Relaxed structures from a DFT study of these cases:
- a 2-atom Pd cluster on Mo(110)
- a single Pd adatom on Mo(110)
- a 3-atom Pd cluster on Mo(110)
- a 4-atom Pd cluster on Mo(110)
- a 5-atom Pd cluster on Mo(110)
- a 6-atom Pd cluster on Mo(110)

They can include metastable forms and reference structures, such as a clean host or a free molecule. Learned potentials proposed many of the starting structures, and made any amorphous part.

A slab (Mo96Pd3), relaxed in RPBE with the first 48 atoms held:
99
Lattice="10.9981 -7.7769 0 7.3321 10.3691 0 0 0 25.4533" pbc="T T F"
Mo 7.332 -5.185 2.02
Mo 10.081 -5.185 2.02
Mo 3.667 -2.592 2.02
Mo 6.416 -2.592 2.02
Mo 9.165 -2.592 2.02
Mo 11.915 -2.592 2.02
Mo 0 0 2.02
Mo 2.749 0 2.02
Mo 5.499 0 2.02
Mo 8.248 0 2.02
Mo 10.998 0 2.02
Mo 13.748 0 2.02
Mo 1.833 2.592 2.02
Mo 4.583 2.592 2.02
Mo 7.332 2.592 2.02
Mo 10.081 2.592 2.02
Mo 12.832 2.592 2.02
Mo 15.581 2.592 2.02
Mo 3.667 5.185 2.02
Mo 6.416 5.185 2.02
Mo 9.165 5.185 2.02
Mo 11.915 5.185 2.02
Mo 5.499 7.777 2.02
Mo 8.248 7.777 2.02
Mo 9.165 -6.481 4.265
Mo 5.499 -3.889 4.265
Mo 8.248 -3.889 4.265
Mo 10.998 -3.889 4.265
Mo 1.833 -1.296 4.265
Mo 4.583 -1.296 4.265
Mo 7.332 -1.296 4.265
Mo 10.081 -1.296 4.265
Mo 12.832 -1.296 4.265
Mo 0.916 1.296 4.265
Mo 3.667 1.296 4.265
Mo 6.416 1.296 4.265
Mo 9.165 1.296 4.265
Mo 11.915 1.296 4.265
Mo 14.664 1.296 4.265
Mo 2.749 3.889 4.265
Mo 5.499 3.889 4.265
Mo 8.248 3.889 4.265
Mo 10.998 3.889 4.265
Mo 13.748 3.889 4.265
Mo 4.583 6.48 4.265
Mo 7.332 6.48 4.265
Mo 10.081 6.48 4.265
Mo 6.416 9.073 4.265
Mo 7.334 -5.184 6.513
Mo 10.075 -5.205 6.495
Mo 12.828 -5.178 6.544
Mo 3.666 -2.584 6.517
Mo 6.418 -2.589 6.523
Mo 9.167 -2.615 6.502
Mo 14.662 -2.57 6.502
Mo 2.749 0.006 6.52
Mo 5.498 0.009 6.527
Mo 8.259 -0.011 6.533
Mo 11.001 -0.007 6.545
Mo 13.754 0.02 6.495
Mo 16.495 -0.001 6.513
Mo 4.572 2.603 6.533
Mo 7.333 2.583 6.527
Mo 10.082 2.586 6.52
Mo 12.839 2.616 6.487
Mo 15.581 2.592 6.509
Mo 6.412 5.181 6.523
Mo 9.165 5.176 6.517
Mo 11.913 5.194 6.513
Mo 8.25 7.768 6.513
Mo 7.324 10.346 6.487
Mo 11.915 -2.592 6.554
Mo 13.747 3.912 8.649
Mo 6.416 9.05 8.649
Mo 10.949 -3.98 8.728
Mo 5.496 -3.879 8.662
Mo 8.263 -3.912 8.655
Mo 13.766 -3.789 8.745
Mo 10.064 -1.395 8.745
Mo 4.568 -1.269 8.666
Mo 7.357 -1.312 8.665
Mo 15.566 -1.272 8.655
Mo 12.88 -1.205 8.728
Mo 0.88 1.212 8.673
Mo 3.654 1.309 8.713
Mo 6.416 1.296 8.669
Mo 9.177 1.283 8.713
Mo 14.667 1.317 8.65
Mo 11.952 1.381 8.673
Mo 5.474 3.904 8.665
Mo 8.263 3.861 8.665
Mo 10.995 3.893 8.667
Mo 16.494 3.868 8.65
Mo 7.335 6.471 8.662
Mo 10.082 6.481 8.662
Mo 9.167 9.069 8.667
Pd 11.914 -2.592 10.732
Pd 10.955 0.125 10.698
Pd 1.876 2.468 10.698

A slab (Mo96Pd3), relaxed in PBEsol with the first 48 atoms held:
99
Lattice="10.8412 -7.6659 0 7.2275 10.2212 0 0 0 25.0901" pbc="T T F"
Mo 7.227 -5.111 1.991
Mo 9.938 -5.111 1.991
Mo 3.614 -2.555 1.991
Mo 6.324 -2.555 1.991
Mo 9.034 -2.555 1.991
Mo 11.745 -2.555 1.991
Mo 0 0 1.991
Mo 2.71 0 1.991
Mo 5.42 0 1.991
Mo 8.13 0 1.991
Mo 10.841 0 1.991
Mo 13.552 0 1.991
Mo 1.807 2.555 1.991
Mo 4.517 2.555 1.991
Mo 7.227 2.555 1.991
Mo 9.937 2.555 1.991
Mo 12.649 2.555 1.991
Mo 15.359 2.555 1.991
Mo 3.614 5.111 1.991
Mo 6.324 5.111 1.991
Mo 9.035 5.111 1.991
Mo 11.745 5.111 1.991
Mo 5.42 7.666 1.991
Mo 8.13 7.666 1.991
Mo 9.034 -6.388 4.205
Mo 5.42 -3.833 4.205
Mo 8.13 -3.833 4.205
Mo 10.841 -3.833 4.205
Mo 1.807 -1.277 4.205
Mo 4.517 -1.277 4.205
Mo 7.227 -1.278 4.205
Mo 9.938 -1.278 4.205
Mo 12.649 -1.277 4.205
Mo 0.903 1.277 4.205
Mo 3.614 1.277 4.205
Mo 6.324 1.277 4.205
Mo 9.034 1.277 4.205
Mo 11.745 1.277 4.205
Mo 14.455 1.277 4.205
Mo 2.71 3.833 4.205
Mo 5.42 3.833 4.205
Mo 8.13 3.833 4.205
Mo 10.841 3.833 4.205
Mo 13.552 3.833 4.205
Mo 4.517 6.388 4.205
Mo 7.227 6.388 4.205
Mo 9.938 6.388 4.205
Mo 6.324 8.944 4.205
Mo 7.229 -5.109 6.415
Mo 9.932 -5.13 6.397
Mo 12.646 -5.106 6.449
Mo 6.327 -2.551 6.426
Mo 9.036 -2.577 6.404
Mo 3.614 -2.547 6.419
Mo 14.453 -2.533 6.404
Mo 2.711 0.005 6.422
Mo 5.42 0.011 6.432
Mo 8.142 -0.011 6.437
Mo 10.843 -0.005 6.449
Mo 13.557 0.02 6.397
Mo 7.229 2.545 6.432
Mo 9.937 2.55 6.422
Mo 4.507 2.566 6.437
Mo 12.654 2.58 6.39
Mo 15.358 2.555 6.413
Mo 6.321 5.106 6.426
Mo 9.034 5.102 6.419
Mo 11.743 5.121 6.417
Mo 5.419 7.665 6.415
Mo 8.133 7.656 6.417
Mo 7.221 10.197 6.39
Mo 11.745 -2.555 6.459
Mo 8.14 -3.859 8.534
Mo 5.418 -3.821 8.54
Mo 4.503 -1.251 8.541
Mo 7.251 -1.294 8.546
Mo 15.35 -1.251 8.535
Mo 0.861 1.169 8.546
Mo 6.324 1.278 8.545
Mo 14.463 1.302 8.529
Mo 11.787 1.386 8.545
Mo 5.397 3.85 8.546
Mo 8.145 3.807 8.541
Mo 10.836 3.845 8.547
Mo 16.254 3.809 8.529
Mo 13.552 3.859 8.526
Mo 7.23 6.376 8.54
Mo 9.938 6.388 8.538
Mo 6.324 8.918 8.526
Mo 9.039 8.931 8.547
Mo 10.794 -3.947 8.601
Mo 13.575 -3.716 8.614
Mo 9.913 -1.395 8.614
Mo 12.696 -1.164 8.601
Mo 3.587 1.3 8.597
Mo 9.061 1.256 8.597
Pd 11.746 -2.556 10.536
Pd 10.862 0.069 10.489
Pd 1.789 2.485 10.489

A slab (Mo96Pd4), relaxed in r2SCAN+rVV10 with the first 48 atoms held:
100
Lattice="10.8887 -7.6995 0 7.2591 10.266 0 0 0 25.2" pbc="T T F"
Mo 7.259 -5.133 2
Mo 9.981 -5.133 2
Mo 3.63 -2.566 2
Mo 6.352 -2.566 2
Mo 9.074 -2.566 2
Mo 11.796 -2.566 2
Mo 0 0 2
Mo 2.722 0 2
Mo 5.444 0 2
Mo 8.166 0 2
Mo 10.889 0 2
Mo 13.611 0 2
Mo 1.815 2.566 2
Mo 4.537 2.566 2
Mo 7.259 2.566 2
Mo 9.981 2.566 2
Mo 12.704 2.566 2
Mo 15.426 2.566 2
Mo 3.63 5.133 2
Mo 6.352 5.133 2
Mo 9.074 5.133 2
Mo 11.796 5.133 2
Mo 5.444 7.7 2
Mo 8.166 7.7 2
Mo 9.074 -6.416 4.223
Mo 5.444 -3.85 4.223
Mo 8.166 -3.85 4.223
Mo 10.889 -3.85 4.223
Mo 1.815 -1.283 4.223
Mo 4.537 -1.283 4.223
Mo 7.259 -1.283 4.223
Mo 9.981 -1.283 4.223
Mo 12.704 -1.283 4.223
Mo 0.907 1.283 4.223
Mo 3.63 1.283 4.223
Mo 6.352 1.283 4.223
Mo 9.074 1.283 4.223
Mo 11.796 1.283 4.223
Mo 14.518 1.283 4.223
Mo 2.722 3.85 4.223
Mo 5.444 3.85 4.223
Mo 8.166 3.85 4.223
Mo 10.889 3.85 4.223
Mo 13.611 3.85 4.223
Mo 4.537 6.416 4.223
Mo 7.259 6.416 4.223
Mo 9.981 6.416 4.223
Mo 6.352 8.983 4.223
Mo 9.983 -5.155 6.442
Mo 14.522 -2.545 6.431
Mo 5.443 0.023 6.441
Mo 13.62 0.025 6.422
Mo 4.536 2.589 6.437
Mo 9.982 2.553 6.45
Mo 12.703 2.58 6.45
Mo 6.348 5.132 6.444
Mo 9.065 5.108 6.422
Mo 5.448 7.701 6.444
Mo 8.163 7.678 6.431
Mo 7.26 10.244 6.437
Mo 7.255 -5.125 6.462
Mo 3.63 -2.56 6.47
Mo 6.348 -2.555 6.468
Mo 9.077 -2.577 6.468
Mo 11.796 -2.573 6.469
Mo 2.723 0.004 6.485
Mo 8.171 -0.008 6.463
Mo 10.891 -0.008 6.453
Mo 1.813 2.563 6.484
Mo 7.256 2.564 6.451
Mo 15.429 2.569 6.45
Mo 11.794 5.141 6.453
Mo 8.173 -3.864 8.591
Mo 5.415 -3.813 8.637
Mo 13.645 -3.738 8.635
Mo 7.251 -1.271 8.591
Mo 10.01 -1.322 8.637
Mo 15.429 -1.251 8.575
Mo 12.739 -1.187 8.588
Mo 6.339 1.311 8.581
Mo 9.084 1.256 8.585
Mo 11.804 1.286 8.589
Mo 14.52 1.306 8.575
Mo 8.164 3.826 8.574
Mo 10.88 3.846 8.59
Mo 16.345 3.821 8.581
Mo 5.437 3.879 8.578
Mo 13.6 3.874 8.585
Mo 9.945 6.318 8.589
Mo 7.256 6.384 8.575
Mo 9.039 8.871 8.635
Mo 6.358 8.953 8.577
Mo 10.857 -3.948 8.657
Mo 4.567 -1.188 8.656
Mo 0.869 1.163 8.654
Mo 3.667 1.403 8.653
Pd 12.694 -5.124 10.59
Pd 11.817 -2.491 10.56
Pd 2.733 -0.009 10.59
Pd 10.866 7.623 10.561

A slab (Mo96Pd4), relaxed in r2SCAN+rVV10 with the first 48 atoms held:
100
Lattice="10.8887 -7.6995 0 7.2591 10.266 0 0 0 25.2" pbc="T T F"
Mo 7.259 -5.133 2
Mo 9.981 -5.133 2
Mo 3.63 -2.566 2
Mo 6.352 -2.566 2
Mo 9.074 -2.566 2
Mo 11.796 -2.566 2
Mo 0 0 2
Mo 2.722 0 2
Mo 5.444 0 2
Mo 8.166 0 2
Mo 10.889 0 2
Mo 13.611 0 2
Mo 1.815 2.566 2
Mo 4.537 2.566 2
Mo 7.259 2.566 2
Mo 9.981 2.566 2
Mo 12.704 2.566 2
Mo 15.426 2.566 2
Mo 3.63 5.133 2
Mo 6.352 5.133 2
Mo 9.074 5.133 2
Mo 11.796 5.133 2
Mo 5.444 7.7 2
Mo 8.166 7.7 2
Mo 9.074 -6.416 4.223
Mo 5.444 -3.85 4.223
Mo 8.166 -3.85 4.223
Mo 10.889 -3.85 4.223
Mo 1.815 -1.283 4.223
Mo 4.537 -1.283 4.223
Mo 7.259 -1.283 4.223
Mo 9.981 -1.283 4.223
Mo 12.704 -1.283 4.223
Mo 0.907 1.283 4.223
Mo 3.63 1.283 4.223
Mo 6.352 1.283 4.223
Mo 9.074 1.283 4.223
Mo 11.796 1.283 4.223
Mo 14.518 1.283 4.223
Mo 2.722 3.85 4.223
Mo 5.444 3.85 4.223
Mo 8.166 3.85 4.223
Mo 10.889 3.85 4.223
Mo 13.611 3.85 4.223
Mo 4.537 6.416 4.223
Mo 7.259 6.416 4.223
Mo 9.981 6.416 4.223
Mo 6.352 8.983 4.223
Mo 2.708 -0.016 6.446
Mo 16.328 0.004 6.446
Mo 4.547 2.585 6.446
Mo 7.261 2.581 6.439
Mo 12.701 2.568 6.448
Mo 3.643 5.148 6.433
Mo 6.362 5.148 6.432
Mo 9.077 5.131 6.449
Mo 8.156 7.685 6.431
Mo 10.876 7.693 6.439
Mo 7.249 10.248 6.433
Mo 7.263 -5.124 6.456
Mo 9.992 -5.137 6.466
Mo 12.7 -5.131 6.469
Mo 6.345 -2.56 6.459
Mo 9.08 -2.571 6.464
Mo 11.803 -2.575 6.466
Mo 5.44 0.003 6.476
Mo 8.158 0.004 6.459
Mo 10.882 -0.007 6.456
Mo 13.607 0.004 6.451
Mo 9.981 2.565 6.452
Mo 15.421 2.569 6.451
Mo 11.797 5.133 6.452
Mo 10.933 -3.881 8.644
Mo 5.438 -3.834 8.588
Mo 8.177 -3.84 8.587
Mo 7.25 -1.277 8.627
Mo 9.976 -1.297 8.587
Mo 12.709 -1.28 8.591
Mo 15.43 -1.27 8.576
Mo 0.852 1.179 8.639
Mo 3.573 1.323 8.59
Mo 9.057 1.284 8.588
Mo 11.789 1.275 8.585
Mo 14.5 1.297 8.586
Mo 17.229 1.275 8.576
Mo 8.166 3.85 8.579
Mo 10.898 3.843 8.584
Mo 16.332 3.843 8.591
Mo 2.802 3.937 8.638
Mo 5.485 3.91 8.609
Mo 13.616 3.859 8.585
Mo 7.261 6.415 8.569
Mo 9.981 6.417 8.58
Mo 9.031 8.924 8.609
Mo 4.486 -1.315 8.656
Mo 6.364 1.342 8.656
Pd 5.787 -0.242 10.642
Pd 2.943 -0.134 10.611
Pd 4.737 2.403 10.611
Pd 1.865 2.531 10.551

A slab (Mo96Pd4), relaxed in r2SCAN+rVV10 with the first 48 atoms held:
100
Lattice="10.8887 -7.6995 0 7.2591 10.266 0 0 0 25.2" pbc="T T F"
Mo 7.259 -5.133 2
Mo 9.981 -5.133 2
Mo 3.63 -2.566 2
Mo 6.352 -2.566 2
Mo 9.074 -2.566 2
Mo 11.796 -2.566 2
Mo 0 0 2
Mo 2.722 0 2
Mo 5.444 0 2
Mo 8.166 0 2
Mo 10.889 0 2
Mo 13.611 0 2
Mo 1.815 2.566 2
Mo 4.537 2.566 2
Mo 7.259 2.566 2
Mo 9.981 2.566 2
Mo 12.704 2.566 2
Mo 15.426 2.566 2
Mo 3.63 5.133 2
Mo 6.352 5.133 2
Mo 9.074 5.133 2
Mo 11.796 5.133 2
Mo 5.444 7.7 2
Mo 8.166 7.7 2
Mo 9.074 -6.416 4.223
Mo 5.444 -3.85 4.223
Mo 8.166 -3.85 4.223
Mo 10.889 -3.85 4.223
Mo 1.815 -1.283 4.223
Mo 4.537 -1.283 4.223
Mo 7.259 -1.283 4.223
Mo 9.981 -1.283 4.223
Mo 12.704 -1.283 4.223
Mo 0.907 1.283 4.223
Mo 3.63 1.283 4.223
Mo 6.352 1.283 4.223
Mo 9.074 1.283 4.223
Mo 11.796 1.283 4.223
Mo 14.518 1.283 4.223
Mo 2.722 3.85 4.223
Mo 5.444 3.85 4.223
Mo 8.166 3.85 4.223
Mo 10.889 3.85 4.223
Mo 13.611 3.85 4.223
Mo 4.537 6.416 4.223
Mo 7.259 6.416 4.223
Mo 9.981 6.416 4.223
Mo 6.352 8.983 4.223
Mo 7.266 -5.114 6.449
Mo 6.363 -2.553 6.435
Mo 9.085 -2.554 6.43
Mo 8.162 0.003 6.446
Mo 10.881 -0.014 6.431
Mo 4.534 2.569 6.444
Mo 9.972 2.552 6.435
Mo 12.687 2.554 6.449
Mo 9.978 -5.131 6.459
Mo 11.805 -2.573 6.451
Mo 2.718 -0.008 6.456
Mo 5.439 0.003 6.453
Mo 13.608 0.002 6.459
Mo 16.331 0.01 6.459
Mo 1.81 2.561 6.45
Mo 7.254 2.57 6.453
Mo 15.418 2.572 6.462
Mo 18.138 2.566 6.459
Mo 3.633 5.139 6.45
Mo 6.358 5.139 6.456
Mo 9.087 5.128 6.462
Mo 11.802 5.129 6.481
Mo 8.171 7.696 6.467
Mo 10.898 7.689 6.462
Mo 9.061 -6.396 8.635
Mo 11.789 -6.422 8.586
Mo 10.897 -3.851 8.595
Mo 5.511 -3.763 8.647
Mo 8.235 -3.763 8.586
Mo 4.545 -1.284 8.588
Mo 7.271 -1.261 8.575
Mo 9.984 -1.285 8.563
Mo 12.707 -1.291 8.595
Mo 15.429 -1.274 8.586
Mo 11.738 1.19 8.586
Mo 3.616 1.286 8.583
Mo 6.331 1.298 8.587
Mo 9.057 1.265 8.575
Mo 14.495 1.289 8.635
Mo 17.204 1.309 8.588
Mo 2.739 3.838 8.583
Mo 8.17 3.842 8.588
Mo 10.829 3.758 8.647
Mo 5.437 3.861 8.583
Mo 13.592 3.863 8.636
Mo 7.276 6.411 8.583
Mo 10.029 6.382 8.634
Mo 9.084 8.968 8.583
Pd 7.459 -5.182 10.569
Pd 12.816 2.395 10.569
Pd 11.854 5.092 10.553
Pd 13.27 4.091 12.492

A slab (Mo96Pd4), relaxed in RPBE with the first 48 atoms held:
100
Lattice="10.9981 -7.7769 0 7.3321 10.3691 0 0 0 25.4533" pbc="T T F"
Mo 7.332 -5.185 2.02
Mo 10.081 -5.185 2.02
Mo 3.667 -2.592 2.02
Mo 6.416 -2.592 2.02
Mo 9.165 -2.592 2.02
Mo 11.915 -2.592 2.02
Mo 0 0 2.02
Mo 2.749 0 2.02
Mo 5.499 0 2.02
Mo 8.248 0 2.02
Mo 10.998 0 2.02
Mo 13.748 0 2.02
Mo 1.833 2.592 2.02
Mo 4.583 2.592 2.02
Mo 7.332 2.592 2.02
Mo 10.081 2.592 2.02
Mo 12.832 2.592 2.02
Mo 15.581 2.592 2.02
Mo 3.667 5.185 2.02
Mo 6.416 5.185 2.02
Mo 9.165 5.185 2.02
Mo 11.915 5.185 2.02
Mo 5.499 7.777 2.02
Mo 8.248 7.777 2.02
Mo 9.165 -6.481 4.265
Mo 5.499 -3.889 4.265
Mo 8.248 -3.889 4.265
Mo 10.998 -3.889 4.265
Mo 1.833 -1.296 4.265
Mo 4.583 -1.296 4.265
Mo 7.332 -1.296 4.265
Mo 10.081 -1.296 4.265
Mo 12.832 -1.296 4.265
Mo 0.916 1.296 4.265
Mo 3.667 1.296 4.265
Mo 6.416 1.296 4.265
Mo 9.165 1.296 4.265
Mo 11.915 1.296 4.265
Mo 14.664 1.296 4.265
Mo 2.749 3.889 4.265
Mo 5.499 3.889 4.265
Mo 8.248 3.889 4.265
Mo 10.998 3.889 4.265
Mo 13.748 3.889 4.265
Mo 4.583 6.48 4.265
Mo 7.332 6.48 4.265
Mo 10.081 6.48 4.265
Mo 6.416 9.073 4.265
Mo 7.328 -5.177 6.525
Mo 10.084 -5.21 6.506
Mo 3.666 -2.585 6.539
Mo 6.411 -2.579 6.532
Mo 9.17 -2.605 6.532
Mo 11.915 -2.599 6.539
Mo 14.667 -2.569 6.494
Mo 5.497 0.025 6.506
Mo 8.253 -0.008 6.526
Mo 11.001 -0.009 6.52
Mo 13.757 0.026 6.484
Mo 4.58 2.618 6.501
Mo 7.329 2.589 6.517
Mo 10.082 2.578 6.514
Mo 12.83 2.606 6.515
Mo 15.584 2.596 6.517
Mo 6.412 5.183 6.51
Mo 9.155 5.158 6.484
Mo 11.912 5.194 6.52
Mo 5.503 7.778 6.51
Mo 8.246 7.753 6.494
Mo 7.335 10.344 6.501
Mo 2.751 0.003 6.555
Mo 1.831 2.589 6.554
Mo 15.578 -1.265 8.648
Mo 14.666 1.32 8.649
Mo 8.247 3.865 8.649
Mo 7.335 6.449 8.648
Mo 10.978 -3.978 8.743
Mo 5.482 -3.86 8.711
Mo 8.255 -3.899 8.668
Mo 13.783 -3.782 8.719
Mo 7.326 -1.286 8.668
Mo 10.098 -1.325 8.711
Mo 4.603 -1.206 8.743
Mo 12.869 -1.212 8.675
Mo 0.885 1.188 8.738
Mo 6.399 1.318 8.655
Mo 9.176 1.271 8.664
Mo 11.924 1.298 8.666
Mo 3.698 1.404 8.738
Mo 5.488 3.915 8.653
Mo 10.989 3.886 8.666
Mo 13.737 3.914 8.664
Mo 16.514 3.866 8.655
Mo 10.043 6.397 8.675
Mo 6.426 9.046 8.653
Mo 9.129 8.967 8.72
Pd 12.8 -5.152 10.723
Pd 11.846 -2.448 10.703
Pd 2.78 -0.032 10.723
Pd 11.066 7.633 10.703

A slab (Mo96Pd4), relaxed in PBEsol with the first 48 atoms held:
100
Lattice="10.8412 -7.6659 0 7.2275 10.2212 0 0 0 25.0901" pbc="T T F"
Mo 7.227 -5.111 1.991
Mo 9.938 -5.111 1.991
Mo 3.614 -2.555 1.991
Mo 6.324 -2.555 1.991
Mo 9.034 -2.555 1.991
Mo 11.745 -2.555 1.991
Mo 0 0 1.991
Mo 2.71 0 1.991
Mo 5.42 0 1.991
Mo 8.13 0 1.991
Mo 10.841 0 1.991
Mo 13.552 0 1.991
Mo 1.807 2.555 1.991
Mo 4.517 2.555 1.991
Mo 7.227 2.555 1.991
Mo 9.937 2.555 1.991
Mo 12.649 2.555 1.991
Mo 15.359 2.555 1.991
Mo 3.614 5.111 1.991
Mo 6.324 5.111 1.991
Mo 9.035 5.111 1.991
Mo 11.745 5.111 1.991
Mo 5.42 7.666 1.991
Mo 8.13 7.666 1.991
Mo 9.034 -6.388 4.205
Mo 5.42 -3.833 4.205
Mo 8.13 -3.833 4.205
Mo 10.841 -3.833 4.205
Mo 1.807 -1.277 4.205
Mo 4.517 -1.277 4.205
Mo 7.227 -1.278 4.205
Mo 9.938 -1.278 4.205
Mo 12.649 -1.277 4.205
Mo 0.903 1.277 4.205
Mo 3.614 1.277 4.205
Mo 6.324 1.277 4.205
Mo 9.034 1.277 4.205
Mo 11.745 1.277 4.205
Mo 14.455 1.277 4.205
Mo 2.71 3.833 4.205
Mo 5.42 3.833 4.205
Mo 8.13 3.833 4.205
Mo 10.841 3.833 4.205
Mo 13.552 3.833 4.205
Mo 4.517 6.388 4.205
Mo 7.227 6.388 4.205
Mo 9.938 6.388 4.205
Mo 6.324 8.944 4.205
Mo 7.223 -5.102 6.43
Mo 9.938 -5.135 6.41
Mo 9.039 -2.568 6.437
Mo 11.744 -2.563 6.446
Mo 3.614 -2.548 6.445
Mo 6.319 -2.543 6.437
Mo 14.456 -2.532 6.396
Mo 5.42 0.025 6.41
Mo 8.135 -0.009 6.43
Mo 10.842 -0.009 6.421
Mo 13.558 0.026 6.386
Mo 9.939 2.541 6.417
Mo 4.513 2.581 6.405
Mo 7.224 2.552 6.421
Mo 12.647 2.57 6.417
Mo 15.362 2.558 6.421
Mo 6.321 5.109 6.414
Mo 9.027 5.085 6.386
Mo 11.744 5.119 6.421
Mo 8.129 7.643 6.396
Mo 5.424 7.668 6.414
Mo 7.232 10.196 6.405
Mo 2.713 0.003 6.457
Mo 1.805 2.551 6.458
Mo 12.694 -1.166 8.548
Mo 15.36 -1.242 8.526
Mo 6.312 1.306 8.533
Mo 9.046 1.25 8.543
Mo 11.754 1.292 8.546
Mo 14.462 1.312 8.526
Mo 8.126 3.8 8.526
Mo 10.833 3.821 8.545
Mo 16.276 3.807 8.533
Mo 5.409 3.866 8.535
Mo 13.541 3.864 8.543
Mo 9.894 6.279 8.548
Mo 7.227 6.354 8.526
Mo 6.337 8.912 8.536
Mo 10.812 -3.945 8.608
Mo 5.393 -3.801 8.587
Mo 8.132 -3.84 8.552
Mo 13.586 -3.7 8.597
Mo 7.229 -1.268 8.552
Mo 9.966 -1.306 8.587
Mo 4.547 -1.162 8.609
Mo 0.876 1.15 8.611
Mo 3.643 1.407 8.612
Mo 9.001 8.812 8.596
Pd 12.642 -5.099 10.529
Pd 11.748 -2.478 10.49
Pd 2.716 -0.012 10.529
Pd 10.842 7.589 10.49

A slab (Mo96Pd4), relaxed in RPBE with the first 48 atoms held:
100
Lattice="10.9981 -7.7769 0 7.3321 10.3691 0 0 0 25.4533" pbc="T T F"
Mo 7.332 -5.185 2.02
Mo 10.081 -5.185 2.02
Mo 3.667 -2.592 2.02
Mo 6.416 -2.592 2.02
Mo 9.165 -2.592 2.02
Mo 11.915 -2.592 2.02
Mo 0 0 2.02
Mo 2.749 0 2.02
Mo 5.499 0 2.02
Mo 8.248 0 2.02
Mo 10.998 0 2.02
Mo 13.748 0 2.02
Mo 1.833 2.592 2.02
Mo 4.583 2.592 2.02
Mo 7.332 2.592 2.02
Mo 10.081 2.592 2.02
Mo 12.832 2.592 2.02
Mo 15.581 2.592 2.02
Mo 3.667 5.185 2.02
Mo 6.416 5.185 2.02
Mo 9.165 5.185 2.02
Mo 11.915 5.185 2.02
Mo 5.499 7.777 2.02
Mo 8.248 7.777 2.02
Mo 9.165 -6.481 4.265
Mo 5.499 -3.889 4.265
Mo 8.248 -3.889 4.265
Mo 10.998 -3.889 4.265
Mo 1.833 -1.296 4.265
Mo 4.583 -1.296 4.265
Mo 7.332 -1.296 4.265
Mo 10.081 -1.296 4.265
Mo 12.832 -1.296 4.265
Mo 0.916 1.296 4.265
Mo 3.667 1.296 4.265
Mo 6.416 1.296 4.265
Mo 9.165 1.296 4.265
Mo 11.915 1.296 4.265
Mo 14.664 1.296 4.265
Mo 2.749 3.889 4.265
Mo 5.499 3.889 4.265
Mo 8.248 3.889 4.265
Mo 10.998 3.889 4.265
Mo 13.748 3.889 4.265
Mo 4.583 6.48 4.265
Mo 7.332 6.48 4.265
Mo 10.081 6.48 4.265
Mo 6.416 9.073 4.265
Mo 7.339 -5.164 6.516
Mo 10.077 -5.182 6.525
Mo 6.428 -2.579 6.5
Mo 9.177 -2.58 6.493
Mo 11.921 -2.597 6.517
Mo 2.745 -0.008 6.521
Mo 5.495 0.003 6.519
Mo 8.246 0.002 6.512
Mo 10.99 -0.015 6.493
Mo 13.744 0.004 6.525
Mo 16.494 0.011 6.524
Mo 1.828 2.586 6.516
Mo 4.58 2.594 6.511
Mo 7.328 2.595 6.519
Mo 10.073 2.576 6.5
Mo 12.814 2.579 6.516
Mo 15.569 2.601 6.529
Mo 18.318 2.592 6.524
Mo 3.67 5.191 6.516
Mo 6.422 5.192 6.521
Mo 9.18 5.178 6.529
Mo 8.253 7.774 6.531
Mo 11.009 7.765 6.529
Mo 11.921 5.18 6.55
Mo 10.084 -1.298 8.641
Mo 9.152 -6.458 8.713
Mo 11.905 -6.485 8.663
Mo 11.004 -3.888 8.672
Mo 5.566 -3.806 8.731
Mo 8.313 -3.81 8.671
Mo 4.592 -1.297 8.665
Mo 7.346 -1.279 8.652
Mo 12.833 -1.302 8.672
Mo 15.581 -1.286 8.663
Mo 11.862 1.21 8.671
Mo 3.654 1.299 8.662
Mo 6.396 1.31 8.662
Mo 9.153 1.278 8.652
Mo 14.639 1.3 8.712
Mo 17.375 1.323 8.665
Mo 10.942 3.797 8.732
Mo 2.765 3.877 8.659
Mo 5.492 3.899 8.662
Mo 8.253 3.879 8.665
Mo 13.724 3.905 8.73
Mo 7.348 6.477 8.659
Mo 10.124 6.451 8.713
Mo 9.174 9.059 8.659
Pd 7.525 -5.247 10.711
Pd 12.953 2.43 10.71
Pd 11.928 5.175 10.682
Pd 13.342 4.174 12.708
